Relaxed structures from a DFT study of a vacancy of P beside a vacancy of P across the layer in free-standing monolayer phosphorene

They can include metastable forms and reference structures, such as a clean host or a free molecule. Learned potentials proposed many of the starting structures, and made any amorphous part.

A slab (P142, charge -1, net moment 1 μB), relaxed in HSE06:
142
Lattice="19.7035 0 0 0 27.4992 0 0 0 18" pbc="T T F"
P 0 4.288 7.812
P 1.644 11.86 7.848
P 18.059 11.86 7.848
P 0 13.33 7.83
P 3.29 13.326 7.835
P 6.575 13.321 7.844
P 9.852 13.315 7.849
P 13.128 13.321 7.845
P 16.413 13.326 7.836
P 1.644 16.463 7.82
P 4.931 16.46 7.825
P 8.214 16.46 7.83
P 11.49 16.46 7.831
P 14.773 16.46 7.826
P 18.059 16.463 7.82
P 0 17.932 7.816
P 3.289 17.931 7.822
P 6.573 17.93 7.83
P 9.852 17.933 7.833
P 13.131 17.93 7.831
P 16.414 17.931 7.822
P 1.653 21.052 7.835
P 18.05 21.052 7.835
P 1.52 25.545 7.805
P 18.183 25.544 7.805
P 1.551 2.733 7.916
P 18.153 2.732 7.917
P 4.927 7.249 7.933
P 14.777 7.249 7.934
P 1.655 7.291 7.9
P 18.048 7.291 7.9
P 3.307 8.747 7.89
P 6.58 8.702 7.924
P 9.852 8.687 7.935
P 13.124 8.703 7.924
P 16.396 8.747 7.891
P 0 8.75 7.879
P 8.212 11.845 7.866
P 11.492 11.845 7.867
P 4.932 11.854 7.858
P 14.772 11.854 7.859
P 4.931 21.068 7.862
P 8.211 21.093 7.88
P 11.493 21.093 7.881
P 14.772 21.068 7.863
P 0 22.511 7.85
P 3.288 22.536 7.875
P 16.416 22.536 7.875
P 6.561 22.552 7.892
P 9.852 22.562 7.913
P 13.142 22.552 7.892
P 3.089 27.078 7.902
P 16.614 27.077 7.902
P 4.868 2.628 8.037
P 14.836 2.628 8.037
P 3.265 4.129 7.978
P 6.538 4.082 8.048
P 13.166 4.082 8.048
P 16.438 4.129 7.978
P 8.209 7.22 7.967
P 11.494 7.22 7.967
P 4.842 25.709 7.956
P 8.189 25.713 8.008
P 11.515 25.713 8.009
P 14.861 25.708 7.957
P 8.19 2.624 8.104
P 11.514 2.624 8.105
P 9.852 4.079 8.073
P 6.506 27.155 8.057
P 9.852 27.168 8.079
P 13.197 27.155 8.058
P 0 5.044 9.918
P 0 9.593 9.947
P 1.643 11.061 9.933
P 4.931 11.058 9.946
P 14.773 11.058 9.947
P 18.061 11.06 9.933
P 0 14.171 9.9
P 3.284 14.17 9.904
P 6.569 14.168 9.911
P 9.852 14.165 9.915
P 13.134 14.168 9.912
P 16.419 14.17 9.905
P 1.642 15.639 9.897
P 4.928 15.636 9.902
P 8.212 15.635 9.907
P 11.492 15.635 9.907
P 14.776 15.636 9.903
P 18.061 15.639 9.898
P 0 18.75 9.895
P 3.285 18.746 9.902
P 6.57 18.743 9.911
P 13.133 18.743 9.911
P 16.418 18.746 9.902
P 9.852 18.752 9.913
P 1.645 20.216 9.905
P 4.929 20.213 9.924
P 8.207 20.216 9.935
P 11.496 20.216 9.936
P 14.774 20.213 9.925
P 18.059 20.217 9.906
P 0 23.298 9.936
P 1.609 24.788 9.858
P 18.094 24.788 9.858
P 2.944 0.381 9.971
P 16.759 0.38 9.971
P 1.291 1.967 9.972
P 18.413 1.967 9.972
P 3.251 4.998 10.038
P 16.452 4.998 10.038
P 1.641 6.5 9.984
P 4.904 6.456 10.024
P 14.8 6.456 10.024
P 18.063 6.5 9.984
P 3.287 9.593 9.956
P 6.567 9.581 9.979
P 9.852 9.576 9.986
P 13.137 9.581 9.98
P 16.417 9.593 9.957
P 8.211 11.046 9.953
P 11.492 11.046 9.954
P 3.257 23.306 9.967
P 9.852 23.349 10.002
P 16.446 23.306 9.968
P 6.534 23.354 9.976
P 13.169 23.354 9.977
P 4.871 24.803 9.999
P 8.192 24.806 10.042
P 11.511 24.806 10.043
P 14.832 24.803 9.999
P 4.706 1.821 10.105
P 14.997 1.821 10.106
P 6.539 4.978 10.091
P 9.852 4.973 10.115
P 13.165 4.978 10.092
P 8.198 6.437 10.06
P 11.506 6.436 10.06
P 6.44 0.388 10.156
P 9.852 0.398 10.186
P 13.263 0.388 10.156
P 8.147 1.854 10.195
P 11.556 1.854 10.195

A slab (P142), relaxed in rev-vdW-DF2:
142
Lattice="19.8523 0 0 0 27.2467 0 0 0 18" pbc="T T F"
P 19.839 4.283 7.549
P 3.33 8.718 7.643
P 19.835 8.704 7.635
P 1.657 11.757 7.647
P 18.192 11.754 7.648
P 18.338 2.629 7.735
P 3.324 4.181 7.745
P 1.665 7.233 7.659
P 4.97 7.202 7.688
P 8.263 7.154 7.728
P 14.882 7.157 7.702
P 18.166 7.216 7.666
P 9.926 8.636 7.707
P 13.215 8.635 7.698
P 6.637 8.68 7.682
P 16.502 8.695 7.652
P 8.283 11.74 7.666
P 11.581 11.732 7.667
P 14.879 11.745 7.66
P 4.976 11.753 7.656
P 3.318 13.247 7.664
P 6.635 13.242 7.669
P 9.935 13.234 7.674
P 13.225 13.237 7.671
P 16.532 13.242 7.665
P 19.85 13.248 7.662
P 1.667 16.302 7.728
P 4.992 16.297 7.724
P 8.298 16.319 7.725
P 11.585 16.325 7.725
P 14.88 16.308 7.718
P 18.199 16.302 7.724
P 14.872 2.604 7.836
P 1.603 2.766 7.757
P 6.565 4.044 7.848
P 16.58 4.042 7.796
P 13.209 4.109 7.82
P 11.57 7.134 7.751
P 0.006 17.792 7.785
P 3.333 17.787 7.779
P 6.638 17.804 7.767
P 9.941 17.826 7.762
P 13.238 17.817 7.759
P 16.54 17.794 7.772
P 4.869 2.588 7.894
P 8.216 2.555 7.934
P 11.567 2.585 7.92
P 9.882 4.049 7.861
P 1.691 20.779 7.893
P 18.205 20.809 7.912
P 4.983 20.857 7.916
P 8.281 20.922 7.894
P 14.9 20.887 7.862
P 11.606 20.959 7.879
P 13.29 22.432 7.937
P 16.585 22.354 7.915
P 3.305 22.316 8.008
P 6.602 22.389 7.963
P 9.928 22.429 7.95
P 8.174 25.402 8.014
P 11.59 25.376 7.999
P 6.422 26.859 8.032
P 9.887 26.881 7.997
P 13.268 26.893 8.034
P 0.032 22.253 8.099
P 4.714 25.364 8.097
P 2.886 26.766 8.132
P 15.17 25.676 8.233
P 1.342 25.106 8.39
P 18.948 25.653 8.466
P 16.383 0.314 8.728
P 19.848 5.031 9.688
P 3.284 5.007 9.849
P 14.91 6.411 9.842
P 1.644 6.512 9.795
P 4.948 6.48 9.833
P 18.178 6.479 9.8
P 3.311 9.488 9.768
P 6.62 9.481 9.798
P 9.922 9.465 9.813
P 13.234 9.462 9.805
P 16.533 9.479 9.774
P 19.846 9.481 9.758
P 1.65 10.973 9.768
P 4.969 10.978 9.781
P 8.278 10.968 9.793
P 11.58 10.952 9.793
P 14.878 10.966 9.786
P 18.189 10.968 9.769
P 0.002 13.987 9.8
P 3.321 13.987 9.801
P 6.639 13.99 9.804
P 9.938 13.995 9.807
P 13.23 13.993 9.804
P 16.537 13.99 9.801
P 1.662 15.475 9.831
P 4.981 15.476 9.831
P 8.288 15.488 9.832
P 11.585 15.492 9.831
P 14.883 15.482 9.826
P 18.196 15.477 9.828
P 15.064 1.727 9.927
P 18.899 2.002 9.871
P 1.382 2.259 9.936
P 9.898 4.928 9.944
P 13.244 4.926 9.913
P 16.575 4.926 9.875
P 6.57 4.954 9.923
P 8.246 6.424 9.872
P 11.568 6.414 9.898
P 0.002 18.468 9.941
P 3.352 18.455 9.937
P 6.659 18.507 9.918
P 13.235 18.549 9.904
P 16.515 18.477 9.926
P 9.954 18.564 9.906
P 1.686 19.932 9.982
P 18.181 19.948 9.995
P 4.99 19.973 10
P 8.285 20.033 9.976
P 14.903 20.018 9.958
P 11.602 20.061 9.959
P 6.427 0.411 10.136
P 9.879 0.411 10.119
P 13.236 0.427 10.131
P 2.906 0.52 10.134
P 4.73 1.921 10.056
P 8.164 1.881 10.088
P 11.554 1.932 10.083
P 16.587 23.038 10.055
P 6.608 23.116 10.11
P 9.932 23.138 10.096
P 13.302 23.152 10.087
P 8.25 24.629 10.131
P 11.61 24.626 10.12
P 18.214 27.129 10.064
P 3.369 22.914 10.197
P 4.889 24.545 10.199
P 15.004 24.615 10.231
P 0.048 22.703 10.317
P 18.384 24.302 10.29
P 1.63 24.279 10.451

A slab (P142, charge -1, net moment 1 μB), relaxed in rev-vdW-DF2:
142
Lattice="19.8523 0 0 0 27.2467 0 0 0 18" pbc="T T F"
P 14.838 2.716 7.542
P 0.021 4.206 7.645
P 13.176 4.197 7.644
P 16.54 4.169 7.584
P 14.867 7.206 7.637
P 18.174 7.213 7.637
P 16.518 8.71 7.647
P 11.551 2.658 7.699
P 18.244 2.667 7.65
P 9.862 4.115 7.712
P 1.653 7.202 7.676
P 4.955 7.203 7.686
P 8.25 7.201 7.686
P 11.559 7.201 7.68
P 3.304 8.701 7.687
P 6.607 8.704 7.691
P 9.907 8.691 7.693
P 13.21 8.699 7.671
P 19.845 8.694 7.67
P 1.653 11.755 7.701
P 4.966 11.758 7.709
P 8.274 11.755 7.71
P 11.577 11.753 7.704
P 14.882 11.757 7.694
P 18.196 11.757 7.691
P -0.001 13.25 7.732
P 3.309 13.249 7.737
P 13.228 13.249 7.725
P 16.54 13.248 7.724
P 6.623 13.251 7.735
P 9.928 13.25 7.731
P 8.219 2.603 7.783
P 3.275 4.112 7.759
P 6.55 4.075 7.764
P 1.667 16.298 7.8
P 4.988 16.288 7.795
P 8.297 16.31 7.793
P 11.593 16.318 7.789
P 14.89 16.303 7.781
P 18.205 16.299 7.792
P 0.01 17.79 7.849
P 3.334 17.781 7.845
P 6.636 17.793 7.829
P 9.943 17.813 7.819
P 13.248 17.809 7.812
P 16.549 17.79 7.827
P 11.54 25.296 7.843
P 9.869 26.814 7.824
P 13.205 26.805 7.763
P 1.589 2.643 7.914
P 4.89 2.587 7.854
P 1.7 20.773 7.934
P 18.225 20.816 7.942
P 8.28 20.876 7.916
P 11.616 20.915 7.886
P 14.93 20.882 7.884
P 9.93 22.377 7.922
P 13.294 22.398 7.908
P 16.609 22.36 7.907
P 8.162 25.348 7.929
P 4.98 20.837 7.954
P 3.313 22.309 8.021
P 6.609 22.353 7.964
P 15.076 25.586 8.006
P 6.445 26.821 7.95
P 0.052 22.264 8.102
P 4.722 25.359 8.088
P 2.957 26.806 8.2
P 16.296 0.246 8.359
P 1.378 25.174 8.412
P 18.963 25.671 8.423
P 15.059 1.708 9.57
P 16.527 4.897 9.721
P 13.241 0.429 9.818
P 11.587 1.935 9.838
P 18.52 2.053 9.768
P 9.9 4.933 9.82
P 13.226 4.926 9.771
P 19.82 4.971 9.769
P 4.935 6.44 9.815
P 8.245 6.424 9.81
P 11.563 6.418 9.804
P 14.888 6.409 9.751
P 18.15 6.433 9.757
P 1.632 6.45 9.809
P 3.303 9.464 9.816
P 6.611 9.468 9.821
P 9.917 9.462 9.819
P 13.227 9.457 9.801
P 16.53 9.454 9.785
P 19.84 9.453 9.802
P 1.642 10.948 9.816
P 14.881 10.949 9.808
P 18.186 10.944 9.804
P 4.957 10.96 9.826
P 8.267 10.959 9.828
P 11.575 10.951 9.82
P 9.934 0.422 9.918
P 8.246 1.887 9.923
P 3.279 4.945 9.857
P 6.583 4.941 9.855
P 0.001 13.981 9.874
P 3.317 13.982 9.878
P 6.635 13.986 9.875
P 9.939 13.993 9.869
P 13.235 13.989 9.864
P 16.541 13.984 9.866
P 1.659 15.472 9.906
P 4.977 15.472 9.904
P 8.286 15.484 9.901
P 11.589 15.489 9.896
P 14.889 15.479 9.89
P 18.198 15.473 9.898
P 13.25 18.563 9.949
P 17.952 27.19 9.858
P 6.544 0.423 10.031
P 4.876 1.918 10.014
P 0.004 18.488 10
P 3.351 18.465 9.998
P 6.66 18.508 9.976
P 16.526 18.5 9.974
P 9.963 18.565 9.956
P 1.691 19.95 10.033
P 4.992 19.979 10.05
P 8.29 20.032 10.013
P 14.914 20.04 9.991
P 18.188 19.975 10.035
P 11.61 20.067 9.985
P 9.948 23.141 10.048
P 16.598 23.129 10.02
P 13.307 23.182 10.03
P 11.607 24.644 9.999
P 1.462 2.117 10.081
P 6.631 23.114 10.098
P 8.27 24.627 10.065
P 14.981 24.684 10.081
P 3.089 0.568 10.202
P 3.379 22.942 10.201
P 4.922 24.553 10.188
P 0.047 22.75 10.308
P 18.415 24.387 10.264
P 1.642 24.311 10.458

A slab (P142, charge -2, net moment 2 μB), relaxed in rev-vdW-DF2:
142
Lattice="19.8523 0 0 0 27.2467 0 0 0 18" pbc="T T F"
P 3.292 4.127 7.95
P 1.652 11.731 7.947
P 4.96 11.734 7.948
P 18.2 11.73 7.948
P 0 13.226 7.945
P 3.304 13.226 7.945
P 6.614 13.229 7.947
P 9.926 13.23 7.949
P 13.238 13.229 7.949
P 16.548 13.226 7.947
P 1.652 16.295 7.935
P 4.959 16.288 7.938
P 8.271 16.282 7.939
P 11.582 16.282 7.94
P 14.894 16.288 7.94
P 18.2 16.296 7.937
P 0 17.791 7.919
P 3.309 17.786 7.923
P 6.617 17.777 7.93
P 9.927 17.774 7.932
P 13.236 17.777 7.932
P 16.544 17.786 7.926
P 4.949 20.847 7.935
P 8.267 20.831 7.937
P 11.587 20.831 7.939
P 14.904 20.847 7.938
P 1.658 20.861 7.914
P 18.193 20.861 7.916
P 6.613 22.327 7.921
P 9.927 22.317 7.93
P 13.24 22.327 7.924
P 0 22.351 7.895
P 3.309 22.362 7.924
P 16.543 22.363 7.927
P 1.568 25.364 7.853
P 4.912 25.411 7.929
P 8.265 25.374 7.935
P 11.589 25.375 7.937
P 14.941 25.412 7.934
P 18.284 25.366 7.856
P 3.204 26.859 7.936
P 6.602 26.863 7.944
P 9.927 26.86 7.943
P 13.251 26.864 7.948
P 16.649 26.86 7.941
P 4.946 2.634 7.96
P 14.905 2.634 7.964
P 8.268 2.657 7.958
P 11.584 2.657 7.961
P -0.001 4.108 7.991
P 6.599 4.13 7.97
P 9.926 4.147 7.964
P 13.253 4.13 7.973
P 16.559 4.127 7.953
P 1.655 7.166 7.966
P 4.964 7.184 7.953
P 8.269 7.199 7.955
P 11.584 7.198 7.956
P 14.888 7.184 7.956
P 18.196 7.166 7.967
P 0 8.658 7.971
P 3.302 8.668 7.965
P 6.613 8.69 7.961
P 9.926 8.688 7.964
P 13.239 8.69 7.963
P 16.55 8.668 7.967
P 8.271 11.737 7.951
P 11.582 11.737 7.952
P 14.892 11.734 7.95
P 1.634 2.601 8.064
P 18.217 2.602 8.067
P 1.634 24.647 9.934
P 18.219 24.647 9.937
P 0 18.59 10.038
P 3.302 18.579 10.044
P 16.551 18.579 10.047
P 1.656 20.082 10.04
P 18.198 20.082 10.042
P 0.001 23.14 10.011
P 6.598 23.117 10.038
P 9.926 23.1 10.049
P 13.254 23.117 10.041
P 4.946 24.613 10.043
P 14.907 24.613 10.047
P 3.202 0.385 10.061
P 6.6 0.382 10.06
P 9.926 0.387 10.068
P 13.252 0.383 10.064
P 16.65 0.387 10.066
P 4.909 1.834 10.073
P 14.943 1.835 10.077
P 1.566 1.878 10.144
P 8.263 1.871 10.074
P 11.588 1.871 10.076
P 18.286 1.88 10.147
P 0 4.894 10.109
P 3.308 4.882 10.08
P 6.612 4.918 10.087
P 9.926 4.929 10.084
P 13.24 4.919 10.091
P 16.545 4.883 10.083
P 1.658 6.384 10.091
P 4.947 6.398 10.073
P 8.265 6.414 10.076
P 11.586 6.414 10.077
P 14.905 6.398 10.076
P 18.195 6.384 10.093
P 0 9.454 10.091
P 3.308 9.459 10.086
P 6.616 9.469 10.084
P 9.926 9.472 10.086
P 13.236 9.469 10.086
P 16.545 9.46 10.089
P 1.652 10.951 10.075
P 4.958 10.958 10.074
P 8.27 10.964 10.077
P 11.582 10.964 10.079
P 14.894 10.958 10.077
P 18.201 10.951 10.076
P 0 14.021 10.066
P 3.304 14.02 10.066
P 6.613 14.018 10.068
P 9.926 14.016 10.069
P 13.239 14.018 10.07
P 16.549 14.02 10.068
P 1.652 15.516 10.063
P 4.959 15.512 10.064
P 8.27 15.509 10.065
P 11.582 15.509 10.066
P 14.893 15.512 10.067
P 18.201 15.516 10.064
P 6.612 18.558 10.052
P 9.926 18.56 10.053
P 13.24 18.558 10.054
P 8.268 20.049 10.059
P 11.584 20.049 10.06
P 4.963 20.064 10.056
P 14.89 20.064 10.059
P 3.292 23.121 10.053
P 16.561 23.121 10.056
P 8.267 24.59 10.051
P 11.584 24.589 10.053
